Relaxed structures from a DFT study of SiMe3(NHSiMe3) adsorbed on bare NiSi(010), in the setting Pnma, whose b is the shortest axis

They can include metastable forms and reference structures, such as a clean host or a free molecule. Learned potentials proposed many of the starting structures, and made any amorphous part.

A slab (C6H19NNi80Si82), relaxed in r2SCAN+rVV10 with the first 64 atoms held:
188
Lattice="15.057 0 0 -1.2938 15.0013 0 0 0 31" pbc="T T F"
Si 0.959 0.353 5
Si 8.488 0.353 5
Si 4.033 0.986 5
Si 11.562 0.986 5
Ni 6.283 1.199 5
Ni 13.811 1.199 5
Ni 0.978 2.612 5
Ni 8.506 2.612 5
Si 4.4 4.103 5
Si 11.929 4.103 5
Si -0.054 4.736 5
Si 7.474 4.736 5
Ni 2.195 4.949 5
Ni 9.724 4.949 5
Ni 4.419 6.363 5
Ni 11.947 6.363 5
Si 0.312 7.853 5
Si 7.841 7.853 5
Si 3.386 8.487 5
Si 10.915 8.487 5
Ni 5.636 8.699 5
Ni 13.165 8.699 5
Ni 0.331 10.113 5
Ni 7.859 10.113 5
Si 3.753 11.604 5
Si 11.282 11.604 5
Si -0.701 12.237 5
Si 6.827 12.237 5
Ni 1.548 12.45 5
Ni 9.077 12.45 5
Ni 3.772 13.863 5
Ni 11.3 13.863 5
Ni 2.463 1.138 6.674
Ni 9.991 1.138 6.674
Ni 4.686 2.551 6.674
Ni 12.215 2.551 6.674
Si 6.936 2.764 6.674
Si 14.464 2.764 6.674
Si 2.482 3.398 6.674
Si 10.01 3.398 6.674
Ni 5.904 4.888 6.674
Ni 13.432 4.888 6.674
Ni 0.599 6.302 6.674
Ni 8.127 6.302 6.674
Si 2.848 6.515 6.674
Si 10.377 6.515 6.674
Si 5.922 7.148 6.674
Si 13.451 7.148 6.674
Ni 1.816 8.639 6.674
Ni 9.344 8.639 6.674
Ni 4.04 10.052 6.674
Ni 11.568 10.052 6.674
Si 6.289 10.265 6.674
Si 13.818 10.265 6.674
Si 1.835 10.898 6.674
Si 9.363 10.898 6.674
Ni 5.257 12.389 6.674
Ni 12.785 12.389 6.674
Ni -0.048 13.802 6.674
Ni 7.48 13.802 6.674
Si 2.201 14.015 6.674
Si 9.73 14.015 6.674
Si 5.275 14.649 6.674
Si 12.804 14.649 6.674
Si 8.357 0.469 8.189
Si 11.7 0.86 8.178
Si 11.801 4.236 8.176
Si 0.074 4.635 8.19
Si 0.191 7.964 8.194
Si 3.513 8.362 8.191
Si 3.628 11.734 8.192
Si 6.955 12.122 8.187
Ni 2.293 4.904 8.345
Ni 11.894 6.469 8.348
Ni 9.174 12.405 8.348
Si 1.053 0.301 8.405
Si 3.959 1.086 8.436
Ni 13.92 1.147 8.38
Ni 6.216 1.28 8.373
Ni 1.072 2.567 8.398
Ni 8.443 2.707 8.369
Si 7.399 4.818 8.427
Ni 9.658 5.039 8.376
Ni 4.504 6.298 8.368
Si 7.926 7.803 8.415
Si 10.848 8.58 8.425
Ni 5.733 8.653 8.355
Ni 13.106 8.781 8.359
Ni 7.95 10.065 8.373
Ni 0.278 10.201 8.359
Si 11.368 11.537 8.423
Si -0.767 12.312 8.418
Ni 1.488 12.535 8.379
Ni 11.39 13.801 8.357
Ni 3.702 13.976 8.407
Si 4.494 4.019 8.457
Ni 10.017 1.12 9.592
Ni 12.205 2.57 9.582
Ni 13.44 4.904 9.611
Ni 0.59 6.322 9.635
Ni 1.835 8.624 9.622
Ni 4.037 10.062 9.602
Ni 5.276 12.388 9.618
Ni 7.473 13.813 9.615
Si 14.407 2.879 9.895
Si 10.106 3.359 9.881
Si 2.815 6.572 9.914
Si 13.525 7.135 9.914
Si 6.252 10.346 9.904
Si 1.921 10.858 9.902
Si 9.698 14.077 9.904
Si 5.364 14.632 9.919
Si 6.929 2.658 10.176
Si 2.43 3.46 10.174
Ni 8.127 6.392 10.233
Si 10.426 6.471 10.161
Si 5.834 7.171 10.172
Si 13.837 10.149 10.168
Si 9.291 10.947 10.17
Ni 12.854 12.363 10.246
Ni -0.062 13.871 10.205
Si 2.229 13.976 10.219
Si 12.662 14.627 10.182
Ni 2.554 1.144 10.291
Ni 4.648 2.606 10.348
Ni 5.956 4.881 10.255
Ni 9.425 8.649 10.255
Ni 11.547 10.131 10.262
Si 0.6 0.804 11.411
Ni 13.471 1.544 11.473
Ni 8.864 2.334 11.451
Si 7.885 4.476 11.514
Ni 1.885 5.294 11.547
Ni 12.307 6.096 11.523
Ni 5.336 9.035 11.511
Ni 0.691 9.828 11.509
Si 4.023 11.277 11.542
Ni 8.767 12.793 11.531
Ni 4.132 13.614 11.51
Si 8.756 0.007 11.564
Si 11.177 1.208 11.576
Ni 0.743 2.985 11.59
Si 12.185 3.768 11.554
Ni 10.072 4.758 11.57
Si -0.428 4.996 11.585
Ni 4.19 6.674 11.615
Si 0.566 7.513 11.6
Si 7.536 8.216 11.61
Ni 13.502 8.488 11.639
Si 3.036 8.7 11.577
Ni 7.638 10.432 11.599
Si -0.308 11.929 11.556
Ni 1.889 12.241 11.605
Si 6.464 12.448 11.591
Ni 11.031 14.184 11.646
Ni 6.609 0.976 11.662
Si 4.082 4.456 11.707
Si 11.292 8.222 11.658
Si 10.97 11.957 11.666
Si 4.363 0.701 11.837
H -0.446 14.091 13.216
H 6.07 3.394 13.32
H 7.067 1.913 13.392
H 3.035 1.743 13.564
N 3.706 0.983 13.736
H 1.907 12.396 13.915
C 6.39 2.575 13.965
C -0.293 14.524 14.206
H 0.44 0.456 14.289
H 3.436 13.187 14.282
C 2.403 13.086 14.613
H 7.033 2.996 14.748
Si 1.482 14.696 14.717
Si 5.014 1.71 14.842
H -0.736 13.818 14.919
H 5.163 14.75 15.028
H 3.85 3.829 15.149
H 2.401 12.595 15.591
C 5.875 0.329 15.751
C 4.163 3.036 15.836
H 3.98 14.639 16.335
H 6.594 0.8 16.429
H 3.299 2.729 16.418
C 2.569 0.238 16.502
H 4.891 3.481 16.52
H 1.855 1.06 16.578
H 0.811 14.377 16.992
H 3.456 0.497 17.073

A slab (C6H19NNi80Si82), relaxed in r2SCAN+rVV10 with the first 64 atoms held:
188
Lattice="15.057 0 0 -1.2938 15.0013 0 0 0 31" pbc="T T F"
Si 0.959 0.353 5
Si 8.488 0.353 5
Si 4.033 0.986 5
Si 11.562 0.986 5
Ni 6.283 1.199 5
Ni 13.811 1.199 5
Ni 0.978 2.612 5
Ni 8.506 2.612 5
Si 4.4 4.103 5
Si 11.929 4.103 5
Si -0.054 4.736 5
Si 7.474 4.736 5
Ni 2.195 4.949 5
Ni 9.724 4.949 5
Ni 4.419 6.363 5
Ni 11.947 6.363 5
Si 0.312 7.853 5
Si 7.841 7.853 5
Si 3.386 8.487 5
Si 10.915 8.487 5
Ni 5.636 8.699 5
Ni 13.165 8.699 5
Ni 0.331 10.113 5
Ni 7.859 10.113 5
Si 3.753 11.604 5
Si 11.282 11.604 5
Si -0.701 12.237 5
Si 6.827 12.237 5
Ni 1.548 12.45 5
Ni 9.077 12.45 5
Ni 3.772 13.863 5
Ni 11.3 13.863 5
Ni 2.463 1.138 6.674
Ni 9.991 1.138 6.674
Ni 4.686 2.551 6.674
Ni 12.215 2.551 6.674
Si 6.936 2.764 6.674
Si 14.464 2.764 6.674
Si 2.482 3.398 6.674
Si 10.01 3.398 6.674
Ni 5.904 4.888 6.674
Ni 13.432 4.888 6.674
Ni 0.599 6.302 6.674
Ni 8.127 6.302 6.674
Si 2.848 6.515 6.674
Si 10.377 6.515 6.674
Si 5.922 7.148 6.674
Si 13.451 7.148 6.674
Ni 1.816 8.639 6.674
Ni 9.344 8.639 6.674
Ni 4.04 10.052 6.674
Ni 11.568 10.052 6.674
Si 6.289 10.265 6.674
Si 13.818 10.265 6.674
Si 1.835 10.898 6.674
Si 9.363 10.898 6.674
Ni 5.257 12.389 6.674
Ni 12.785 12.389 6.674
Ni -0.048 13.802 6.674
Ni 7.48 13.802 6.674
Si 2.201 14.015 6.674
Si 9.73 14.015 6.674
Si 5.275 14.649 6.674
Si 12.804 14.649 6.674
Si 8.361 0.464 8.191
Si 11.687 0.87 8.192
Si 11.802 4.229 8.188
Si 0.075 4.623 8.186
Si 0.191 7.969 8.193
Si 3.512 8.374 8.191
Si 3.635 11.715 8.195
Si 6.956 12.128 8.198
Ni 8.451 2.704 8.348
Ni 2.294 4.906 8.348
Si 1.04 0.291 8.423
Si 3.97 1.067 8.421
Ni 13.905 1.146 8.374
Ni 6.225 1.28 8.373
Ni 1.063 2.558 8.372
Si 4.489 4.046 8.423
Si 7.401 4.817 8.424
Ni 9.657 5.03 8.353
Ni 4.507 6.311 8.367
Ni 11.891 6.468 8.386
Si 7.922 7.791 8.421
Si 10.851 8.573 8.412
Ni 5.731 8.655 8.354
Ni 13.107 8.779 8.371
Ni 7.943 10.059 8.361
Ni 0.276 10.201 8.365
Si 11.373 11.55 8.416
Si -0.768 12.314 8.424
Ni 9.182 12.406 8.383
Ni 1.49 12.526 8.37
Ni 11.384 13.814 8.368
Ni 3.72 13.952 8.356
Ni 10.001 1.136 9.61
Ni 12.197 2.575 9.612
Ni 13.451 4.894 9.613
Ni 0.6 6.314 9.617
Ni 1.837 8.625 9.625
Ni 4.035 10.062 9.63
Ni 5.273 12.38 9.63
Ni 7.485 13.822 9.631
Si 14.419 2.853 9.896
Si 10.073 3.373 9.906
Si 2.821 6.58 9.911
Si 13.56 7.141 9.939
Si 6.254 10.335 9.91
Si 1.919 10.862 9.906
Si 5.358 14.614 9.909
Si 9.721 14.115 9.951
Ni 2.535 1.141 10.24
Ni 4.681 2.628 10.249
Si 6.979 2.699 10.165
Si 2.418 3.436 10.162
Si 10.368 6.375 10.168
Si 5.832 7.178 10.17
Ni 9.404 8.621 10.228
Ni 11.548 10.127 10.24
Si 13.847 10.133 10.195
Si 9.247 10.899 10.172
Ni -0.066 13.87 10.248
Si 2.231 13.946 10.166
Si 12.664 14.644 10.204
Ni 5.977 4.884 10.256
Ni 8.095 6.371 10.253
Ni 12.863 12.361 10.257
Ni 13.506 1.541 11.491
Ni 8.865 2.338 11.528
Ni 1.896 5.281 11.525
Ni 12.289 6.077 11.483
Si 11.326 8.172 11.473
Ni 5.334 9.031 11.526
Ni 0.697 9.834 11.511
Ni 8.774 12.761 11.505
Ni 4.121 13.6 11.515
Si 8.717 0.015 11.589
Si 0.649 0.714 11.573
Si 4.407 0.719 11.622
Ni 6.607 1.01 11.596
Si 11.18 1.272 11.558
Ni 0.758 2.925 11.585
Si 12.182 3.761 11.585
Si 4.1 4.453 11.643
Ni 10.057 4.718 11.642
Si -0.409 4.945 11.576
Ni 4.193 6.674 11.618
Si 0.62 7.5 11.578
Si 7.525 8.203 11.632
Si 3.036 8.702 11.589
Ni 7.612 10.425 11.632
Si 4.003 11.271 11.586
Si -0.308 11.954 11.589
Si 10.955 11.973 11.564
Ni 1.886 12.252 11.601
Si 6.466 12.454 11.592
Si 7.844 4.459 11.655
Ni 13.534 8.461 11.723
Ni 11.021 14.218 11.75
H 13.167 9.695 13.309
H 12.254 14.053 13.351
H 9.846 9.105 13.691
H 10.617 14.319 14.088
H 13.292 8.172 14.277
C 13.217 9.263 14.328
C 11.696 14.277 14.282
H 13.309 0.267 14.61
H 10.354 11.608 14.571
H -0.738 12.319 14.581
H 10.373 7.736 14.676
C 10.176 8.81 14.693
H 14.139 9.643 14.774
N 11.312 11.462 14.874
Si 11.663 9.796 15.24
H 9.333 8.983 15.368
Si 12.081 12.895 15.487
C 13.922 12.606 15.559
H -0.623 13.522 15.866
H -0.86 11.827 16.273
C 11.957 9.527 17.067
H 10.358 13.543 17.149
C 11.438 13.375 17.174
H 12.184 8.477 17.267
H 12.796 10.118 17.441
H 11.909 14.294 17.53
H 11.072 9.795 17.65
H 11.635 12.591 17.909

A slab (C6H19NNi80Si82), relaxed in r2SCAN+rVV10 with the first 64 atoms held:
188
Lattice="15.057 0 0 -1.2938 15.0013 0 0 0 31" pbc="T T F"
Si 0.959 0.353 5
Si 8.488 0.353 5
Si 4.033 0.986 5
Si 11.562 0.986 5
Ni 6.283 1.199 5
Ni 13.811 1.199 5
Ni 0.978 2.612 5
Ni 8.506 2.612 5
Si 4.4 4.103 5
Si 11.929 4.103 5
Si -0.054 4.736 5
Si 7.474 4.736 5
Ni 2.195 4.949 5
Ni 9.724 4.949 5
Ni 4.419 6.363 5
Ni 11.947 6.363 5
Si 0.312 7.853 5
Si 7.841 7.853 5
Si 3.386 8.487 5
Si 10.915 8.487 5
Ni 5.636 8.699 5
Ni 13.165 8.699 5
Ni 0.331 10.113 5
Ni 7.859 10.113 5
Si 3.753 11.604 5
Si 11.282 11.604 5
Si -0.701 12.237 5
Si 6.827 12.237 5
Ni 1.548 12.45 5
Ni 9.077 12.45 5
Ni 3.772 13.863 5
Ni 11.3 13.863 5
Ni 2.463 1.138 6.674
Ni 9.991 1.138 6.674
Ni 4.686 2.551 6.674
Ni 12.215 2.551 6.674
Si 6.936 2.764 6.674
Si 14.464 2.764 6.674
Si 2.482 3.398 6.674
Si 10.01 3.398 6.674
Ni 5.904 4.888 6.674
Ni 13.432 4.888 6.674
Ni 0.599 6.302 6.674
Ni 8.127 6.302 6.674
Si 2.848 6.515 6.674
Si 10.377 6.515 6.674
Si 5.922 7.148 6.674
Si 13.451 7.148 6.674
Ni 1.816 8.639 6.674
Ni 9.344 8.639 6.674
Ni 4.04 10.052 6.674
Ni 11.568 10.052 6.674
Si 6.289 10.265 6.674
Si 13.818 10.265 6.674
Si 1.835 10.898 6.674
Si 9.363 10.898 6.674
Ni 5.257 12.389 6.674
Ni 12.785 12.389 6.674
Ni -0.048 13.802 6.674
Ni 7.48 13.802 6.674
Si 2.201 14.015 6.674
Si 9.73 14.015 6.674
Si 5.275 14.649 6.674
Si 12.804 14.649 6.674
Si 8.367 0.459 8.2
Si 11.689 0.874 8.196
Si 11.804 4.214 8.191
Si 0.081 4.623 8.193
Si 0.186 7.972 8.186
Si 3.514 8.373 8.191
Si 3.633 11.72 8.192
Si 6.946 12.131 8.198
Ni 11.894 6.453 8.349
Ni 0.28 10.206 8.349
Ni 3.724 13.953 8.347
Si 1.052 0.293 8.421
Si 3.968 1.065 8.422
Ni 13.916 1.153 8.374
Ni 6.225 1.275 8.364
Ni 1.063 2.558 8.358
Ni 8.452 2.698 8.361
Si 4.489 4.04 8.425
Si 7.409 4.814 8.419
Ni 2.303 4.897 8.396
Ni 9.665 5.027 8.376
Ni 4.503 6.309 8.368
Si 7.924 7.797 8.422
Si 10.85 8.568 8.421
Ni 5.731 8.652 8.367
Ni 13.105 8.783 8.369
Ni 7.942 10.064 8.37
Si 11.367 11.544 8.423
Si -0.765 12.317 8.422
Ni 9.169 12.406 8.352
Ni 1.492 12.531 8.369
Ni 11.384 13.809 8.36
Ni 10.007 1.123 9.628
Ni 12.221 2.566 9.624
Ni 13.448 4.884 9.609
Ni 0.597 6.328 9.614
Ni 1.829 8.638 9.615
Ni 4.027 10.07 9.625
Ni 5.267 12.385 9.637
Ni 7.469 13.814 9.643
Si 14.453 2.858 9.938
Si 10.098 3.355 9.905
Si 2.836 6.618 9.937
Si 13.525 7.118 9.903
Si 6.25 10.347 9.907
Si 1.905 10.873 9.909
Si 9.694 14.082 9.912
Si 5.342 14.619 9.917
Si 6.958 2.664 10.172
Si 2.325 3.375 10.196
Ni 5.974 4.874 10.242
Ni 8.113 6.377 10.249
Si 10.413 6.451 10.162
Si 5.804 7.16 10.189
Ni 9.419 8.641 10.244
Ni 11.561 10.125 10.249
Si 13.858 10.191 10.165
Si 9.295 10.934 10.163
Ni -0.052 13.864 10.242
Si 2.256 13.936 10.169
Si 12.698 14.646 10.158
Ni 2.542 1.108 10.252
Ni 4.663 2.61 10.258
Ni 12.86 12.374 10.25
Ni 13.51 1.509 11.497
Ni 8.857 2.339 11.51
Si 4.061 4.47 11.525
Ni 1.883 5.275 11.478
Ni 12.303 6.091 11.515
Ni 5.337 9.035 11.505
Ni 0.689 9.842 11.524
Ni 8.785 12.774 11.527
Ni 4.131 13.591 11.541
Si 8.726 0.016 11.598
Si 0.628 0.703 11.553
Ni 6.609 0.992 11.624
Si 11.203 1.194 11.587
Si 12.17 3.764 11.581
Si 7.866 4.457 11.58
Ni 10.059 4.756 11.59
Si 14.621 5.003 11.567
Si 0.544 7.525 11.572
Si 7.538 8.218 11.589
Si 11.287 8.217 11.633
Ni 13.488 8.507 11.6
Si 3.018 8.753 11.573
Ni 7.642 10.43 11.6
Si 3.996 11.273 11.588
Si 10.981 11.949 11.642
Si -0.325 11.962 11.636
Ni 1.878 12.255 11.608
Si 6.476 12.452 11.593
Ni 11.066 14.171 11.623
Si 4.403 0.704 11.668
Ni 0.695 2.945 11.734
Ni 4.166 6.701 11.714
H 1.872 3.017 13.298
H 5.482 6.304 13.324
H 1.756 5.996 14.221
H 4.047 6.915 14.223
C 1.48 2.75 14.303
H 0.392 2.856 14.334
H 6.958 3.781 14.277
C 5.092 6.601 14.316
H 1.732 1.703 14.485
H 5.674 7.47 14.632
H 4.385 3.055 14.742
N 4.017 3.949 15.047
C 6.893 4.29 15.245
H 7.714 5.009 15.288
C 1.637 5.654 15.254
Si 2.333 3.939 15.476
Si 5.237 5.116 15.46
H 0.567 5.664 15.48
H 2.114 6.388 15.908
H 7.066 3.539 16.02
C 2.041 3.357 17.228
C 5.029 5.718 17.218
H 2.461 2.362 17.389
H 0.972 3.308 17.45
H 4.066 6.206 17.379
H 5.807 6.444 17.466
H 5.106 4.889 17.925
H 2.5 4.034 17.952

A slab (C6H19NNi80Si82), relaxed in r2SCAN+rVV10 with the first 64 atoms held:
188
Lattice="15.057 0 0 -1.2938 15.0013 0 0 0 31" pbc="T T F"
Si 0.959 0.353 5
Si 8.488 0.353 5
Si 4.033 0.986 5
Si 11.562 0.986 5
Ni 6.283 1.199 5
Ni 13.811 1.199 5
Ni 0.978 2.612 5
Ni 8.506 2.612 5
Si 4.4 4.103 5
Si 11.929 4.103 5
Si -0.054 4.736 5
Si 7.474 4.736 5
Ni 2.195 4.949 5
Ni 9.724 4.949 5
Ni 4.419 6.363 5
Ni 11.947 6.363 5
Si 0.312 7.853 5
Si 7.841 7.853 5
Si 3.386 8.487 5
Si 10.915 8.487 5
Ni 5.636 8.699 5
Ni 13.165 8.699 5
Ni 0.331 10.113 5
Ni 7.859 10.113 5
Si 3.753 11.604 5
Si 11.282 11.604 5
Si -0.701 12.237 5
Si 6.827 12.237 5
Ni 1.548 12.45 5
Ni 9.077 12.45 5
Ni 3.772 13.863 5
Ni 11.3 13.863 5
Ni 2.463 1.138 6.674
Ni 9.991 1.138 6.674
Ni 4.686 2.551 6.674
Ni 12.215 2.551 6.674
Si 6.936 2.764 6.674
Si 14.464 2.764 6.674
Si 2.482 3.398 6.674
Si 10.01 3.398 6.674
Ni 5.904 4.888 6.674
Ni 13.432 4.888 6.674
Ni 0.599 6.302 6.674
Ni 8.127 6.302 6.674
Si 2.848 6.515 6.674
Si 10.377 6.515 6.674
Si 5.922 7.148 6.674
Si 13.451 7.148 6.674
Ni 1.816 8.639 6.674
Ni 9.344 8.639 6.674
Ni 4.04 10.052 6.674
Ni 11.568 10.052 6.674
Si 6.289 10.265 6.674
Si 13.818 10.265 6.674
Si 1.835 10.898 6.674
Si 9.363 10.898 6.674
Ni 5.257 12.389 6.674
Ni 12.785 12.389 6.674
Ni -0.048 13.802 6.674
Ni 7.48 13.802 6.674
Si 2.201 14.015 6.674
Si 9.73 14.015 6.674
Si 5.275 14.649 6.674
Si 12.804 14.649 6.674
Si 8.368 0.46 8.189
Si 11.711 0.866 8.186
Si 11.784 4.238 8.164
Si 0.097 4.609 8.181
Si 0.18 7.993 8.173
Si 3.509 8.381 8.191
Si 3.635 11.706 8.193
Si 6.953 12.118 8.189
Ni 11.884 6.473 8.345
Ni 5.728 8.656 8.349
Ni 9.175 12.404 8.348
Ni 3.734 13.936 8.348
Si 1.052 0.287 8.401
Si 3.993 1.047 8.381
Ni 13.94 1.158 8.411
Ni 6.234 1.273 8.37
Ni 1.073 2.558 8.424
Ni 8.449 2.7 8.358
Si 4.481 4.037 8.406
Si 7.401 4.813 8.42
Ni 2.306 4.872 8.443
Ni 9.652 5.037 8.373
Ni 4.493 6.307 8.383
Si 7.924 7.796 8.421
Si 10.842 8.581 8.426
Ni 13.098 8.804 8.366
Ni 7.948 10.06 8.372
Ni 0.274 10.223 8.36
Si 11.373 11.547 8.425
Si -0.77 12.333 8.431
Ni 1.492 12.524 8.354
Ni 11.4 13.81 8.372
Ni 10.013 1.127 9.596
Ni 12.225 2.59 9.565
Ni 13.439 4.911 9.55
Ni 0.572 6.337 9.589
Ni 1.82 8.651 9.62
Ni 4.03 10.065 9.637
Ni 5.277 12.368 9.621
Ni 7.48 13.805 9.616
Si 10.099 3.357 9.887
Si 2.784 6.623 9.902
Si 13.511 7.149 9.886
Si 6.255 10.328 9.915
Si 1.913 10.885 9.915
Si 9.696 14.085 9.901
Si 5.369 14.6 9.904
Si 14.455 2.938 10.011
Ni 2.595 1.054 10.184
Ni 4.664 2.602 10.213
Si 6.954 2.679 10.174
Ni 5.968 4.88 10.24
Ni 8.109 6.376 10.247
Si 10.395 6.468 10.154
Si 5.86 7.186 10.166
Ni 9.406 8.651 10.248
Si 13.854 10.202 10.182
Si 9.288 10.941 10.168
Ni -0.062 13.888 10.232
Si 2.241 13.86 10.169
Si 12.715 14.657 10.213
Ni 11.559 10.14 10.254
Ni 12.867 12.391 10.273
Si 2.091 3.262 10.418
Si 0.657 0.996 11.383
Si 3.998 4.484 11.386
Si 4.471 0.661 11.522
Ni 13.454 1.542 11.465
Ni 8.868 2.337 11.493
Si 12.172 3.76 11.524
Si 14.555 5.173 11.515
Ni 1.836 5.293 11.479
Ni 12.285 6.1 11.476
Ni 5.338 9.023 11.526
Ni 0.684 9.861 11.523
Ni 8.776 12.792 11.528
Ni 4.154 13.555 11.519
Si 8.765 0.001 11.58
Ni 6.655 0.975 11.61
Si 11.171 1.197 11.572
Si 7.855 4.458 11.61
Ni 10.053 4.755 11.571
Ni 4.188 6.68 11.585
Si 0.572 7.559 11.562
Si 7.542 8.204 11.648
Si 11.279 8.227 11.628
Ni 13.488 8.505 11.607
Si 3.03 8.711 11.583
Ni 7.642 10.424 11.606
Si 4.013 11.239 11.612
Si -0.308 11.985 11.637
Si 10.973 11.961 11.645
Si 6.475 12.445 11.585
Ni 11.048 14.184 11.627
Ni 1.903 12.222 11.656
Ni 0.416 3.147 12.115
H 3.586 2.641 13.232
H 0.582 14.949 13.414
H 12.863 5.112 13.894
H 0.303 0.158 14.202
H 13.027 1.804 14.183
H 1.257 4.093 14.229
C 1.382 0.262 14.34
C 3.549 2.526 14.318
N 0.717 3.226 14.306
H 4.32 1.804 14.602
H 14.247 5.975 14.555
H 3.816 3.488 14.765
C 13.51 5.194 14.766
Si 1.872 1.976 14.903
H 0.391 14.539 15.104
C 13.206 2.113 15.217
Si 14.315 3.602 15.307
H 12.893 5.55 15.596
H 12.236 2.331 15.671
H 13.634 1.262 15.755
C 2.015 1.844 16.764
H 2.866 1.178 16.942
C -0.312 3.963 17.098
H 1.147 1.385 17.239
H 0.5 4.69 17.188
H 2.227 2.789 17.264
H 13.86 4.424 17.547
H -0.057 3.095 17.699

A slab (C6H19NNi80Si82), relaxed in r2SCAN+rVV10 with the first 64 atoms held:
188
Lattice="15.057 0 0 -1.2938 15.0013 0 0 0 31" pbc="T T F"
Si 0.959 0.353 5
Si 8.488 0.353 5
Si 4.033 0.986 5
Si 11.562 0.986 5
Ni 6.283 1.199 5
Ni 13.811 1.199 5
Ni 0.978 2.612 5
Ni 8.506 2.612 5
Si 4.4 4.103 5
Si 11.929 4.103 5
Si -0.054 4.736 5
Si 7.474 4.736 5
Ni 2.195 4.949 5
Ni 9.724 4.949 5
Ni 4.419 6.363 5
Ni 11.947 6.363 5
Si 0.312 7.853 5
Si 7.841 7.853 5
Si 3.386 8.487 5
Si 10.915 8.487 5
Ni 5.636 8.699 5
Ni 13.165 8.699 5
Ni 0.331 10.113 5
Ni 7.859 10.113 5
Si 3.753 11.604 5
Si 11.282 11.604 5
Si -0.701 12.237 5
Si 6.827 12.237 5
Ni 1.548 12.45 5
Ni 9.077 12.45 5
Ni 3.772 13.863 5
Ni 11.3 13.863 5
Ni 2.463 1.138 6.674
Ni 9.991 1.138 6.674
Ni 4.686 2.551 6.674
Ni 12.215 2.551 6.674
Si 6.936 2.764 6.674
Si 14.464 2.764 6.674
Si 2.482 3.398 6.674
Si 10.01 3.398 6.674
Ni 5.904 4.888 6.674
Ni 13.432 4.888 6.674
Ni 0.599 6.302 6.674
Ni 8.127 6.302 6.674
Si 2.848 6.515 6.674
Si 10.377 6.515 6.674
Si 5.922 7.148 6.674
Si 13.451 7.148 6.674
Ni 1.816 8.639 6.674
Ni 9.344 8.639 6.674
Ni 4.04 10.052 6.674
Ni 11.568 10.052 6.674
Si 6.289 10.265 6.674
Si 13.818 10.265 6.674
Si 1.835 10.898 6.674
Si 9.363 10.898 6.674
Ni 5.257 12.389 6.674
Ni 12.785 12.389 6.674
Ni -0.048 13.802 6.674
Ni 7.48 13.802 6.674
Si 2.201 14.015 6.674
Si 9.73 14.015 6.674
Si 5.275 14.649 6.674
Si 12.804 14.649 6.674
Si 8.364 0.473 8.188
Si 11.688 0.873 8.191
Si 11.805 4.219 8.193
Si 0.082 4.619 8.194
Si 0.177 7.975 8.18
Si 3.523 8.36 8.179
Si 3.619 11.737 8.178
Si 6.969 12.12 8.176
Si 1.052 0.298 8.425
Si 3.967 1.075 8.422
Ni 13.91 1.152 8.359
Ni 6.223 1.284 8.369
Ni 1.072 2.562 8.385
Ni 8.453 2.707 8.36
Si 4.493 4.023 8.443
Si 7.399 4.817 8.432
Ni 2.309 4.892 8.393
Ni 9.661 5.029 8.371
Ni 4.506 6.297 8.367
Ni 11.89 6.456 8.356
Si 7.928 7.788 8.425
Ni 5.74 8.648 8.363
Si 10.844 8.569 8.423
Ni 13.097 8.784 8.366
Ni 7.954 10.056 8.37
Ni 0.273 10.211 8.355
Si 11.371 11.543 8.421
Si -0.766 12.325 8.421
Ni 9.18 12.405 8.352
Ni 1.488 12.543 8.385
Ni 11.387 13.809 8.365
Ni 3.713 13.97 8.365
Ni 10.006 1.13 9.621
Ni 12.208 2.564 9.622
Ni 13.447 4.885 9.618
Ni 0.587 6.325 9.601
Ni 1.829 8.635 9.588
Ni 4.032 10.07 9.58
Ni 5.281 12.38 9.578
Ni 7.473 13.817 9.612
Si 14.425 2.845 9.908
Si 10.09 3.365 9.909
Si 2.814 6.599 9.907
Si 13.529 7.12 9.905
Si 6.251 10.354 9.889
Si 1.918 10.866 9.897
Si 9.694 14.089 9.907
Si 5.344 14.615 9.898
Ni 2.527 1.146 10.24
Si 6.94 2.676 10.175
Si 2.468 3.441 10.218
Si 10.406 6.439 10.171
Si 5.818 7.14 10.176
Ni 9.418 8.638 10.25
Si 13.839 10.17 10.163
Si 9.282 10.932 10.17
Ni 12.855 12.38 10.245
Ni -0.046 13.875 10.25
Si 2.271 14.005 10.201
Si 12.71 14.662 10.165
Ni 4.668 2.592 10.279
Ni 5.952 4.861 10.264
Ni 8.11 6.368 10.254
Ni 11.549 10.13 10.253
Ni 13.509 1.524 11.508
Ni 8.834 2.339 11.497
Ni 1.911 5.298 11.493
Ni 12.301 6.094 11.513
Ni 5.324 9.031 11.466
Ni 0.689 9.831 11.494
Si 4.006 11.265 11.538
Ni 8.768 12.784 11.514
Ni 4.171 13.573 11.501
Si 8.727 0.015 11.575
Si 0.643 0.724 11.569
Ni 6.599 0.978 11.601
Si 11.201 1.199 11.583
Ni 0.767 2.937 11.592
Si 12.168 3.773 11.574
Si 7.838 4.459 11.615
Ni 10.042 4.75 11.602
Si -0.394 4.963 11.568
Ni 4.161 6.695 11.632
Si 0.559 7.507 11.574
Si 7.523 8.227 11.572
Si 11.297 8.214 11.619
Ni 13.501 8.493 11.613
Si 3.011 8.738 11.551
Ni 7.617 10.444 11.598
Si -0.313 11.95 11.571
Si 10.971 11.96 11.63
Ni 1.885 12.266 11.578
Si 6.455 12.477 11.566
Ni 11.066 14.177 11.615
Si 4.34 0.723 11.804
Si 4.168 4.407 11.801
N 4.441 3.945 13.439
H 5.096 3.182 13.564
H 4.691 7.156 13.634
H 1.137 13.367 13.844
Si 3.78 0.45 14.103
H 2.39 2.522 14.25
H 1.968 5.793 14.184
H 6.186 6.435 14.246
H 2.827 12.978 14.221
C 2.008 13.667 14.437
H 1.418 1.07 14.525
C 5.133 6.606 14.488
H 6.129 0.003 14.71
C 2.384 1.541 14.726
Si 4.226 5.004 14.821
H 5.841 1.731 14.87
C 5.394 0.748 15.027
C 2.422 5.382 15.092
H 5.081 7.303 15.33
H 1.85 4.497 15.378
H 1.736 13.551 15.492
H 2.464 1.681 15.809
H 2.305 6.13 15.881
H 5.239 0.63 16.104
H 6.03 3.945 16.166
C 4.968 4.158 16.307
H 4.462 3.216 16.53
H 4.875 4.8 17.186
